Relaxed surfaces of Zr5Te6 (P-3m1)

Miller indices refer to the conventional cell with roughly a = 11.8 Å, c = 7.1 Å. A slab's termination, or an adsorbate's site, needn't be the most stable one. Unless it was free, the lattice is the bulk crystal's, which may come from another functional.

A (10-10) slab with N added as an adsorbate (1 N, 18 Te and 15 Zr atoms), relaxed in RPBE with the first 22 atoms held:
34
Lattice="7.2183 0 0 0 11.8952 0 0 0 24.2317" pbc="T T F"
Te 5.493 1.982 6.216
Te 5.493 9.914 6.216
Te 5.197 5.948 6.283
Zr 3.712 3.596 7.632
Zr 3.712 8.3 7.632
Zr 3.838 0 7.775
Zr 6.96 4.127 7.844
Zr 6.96 7.768 7.844
Te 1.937 5.948 8.289
Te 1.613 1.853 8.413
Te 1.613 10.043 8.413
Te 5.782 0 9.773
Te 5.108 4.117 10
Te 5.108 7.778 10
Zr 3.609 1.647 10.866
Zr 0 2.417 10.866
Zr 0 5.948 10.866
Zr 0 9.478 10.866
Zr 3.609 10.248 10.866
Te 2.11 4.117 11.732
Te 2.11 7.778 11.732
Te 1.436 0 11.959
Te 5.419 1.964 13.221
Te 5.417 6.03 13.265
Te 5.606 10.045 13.339
Zr 0.335 7.882 13.944
Zr 3.394 11.801 13.951
Zr 3.497 8.247 14.136
Zr 0.064 4.054 14.597
Zr 4.068 3.95 14.928
Te 1.733 9.978 15.522
Te 2.046 1.989 15.665
Te 2.011 6.083 15.69
N 5.78 3.969 15.825

A (10-10) slab (18 Te and 15 Zr atoms), relaxed in RPBE with the first 22 atoms held:
33
Lattice="7.2183 0 0 0 11.8952 0 0 0 24.2317" pbc="T T F"
Te 5.493 1.982 6.216
Te 5.493 9.914 6.216
Te 5.197 5.948 6.283
Zr 3.712 3.596 7.632
Zr 3.712 8.3 7.632
Zr 3.838 0 7.775
Zr 6.96 4.127 7.844
Zr 6.96 7.768 7.844
Te 1.937 5.948 8.289
Te 1.613 1.853 8.413
Te 1.613 10.043 8.413
Te 5.782 0 9.773
Te 5.108 4.117 10
Te 5.108 7.778 10
Zr 3.609 1.647 10.866
Zr 0 2.417 10.866
Zr 0 5.948 10.866
Zr 0 9.478 10.866
Zr 3.609 10.248 10.866
Te 2.11 4.117 11.732
Te 2.11 7.778 11.732
Te 1.436 0 11.959
Te 5.603 1.853 13.317
Te 5.603 10.043 13.319
Te 5.277 5.948 13.447
Zr 0.255 4.13 13.886
Zr 0.255 7.766 13.886
Zr 3.379 0 13.958
Zr 3.502 3.593 14.1
Zr 3.503 8.303 14.099
Te 2.02 5.948 15.446
Te 1.718 1.98 15.514
Te 1.719 9.915 15.513
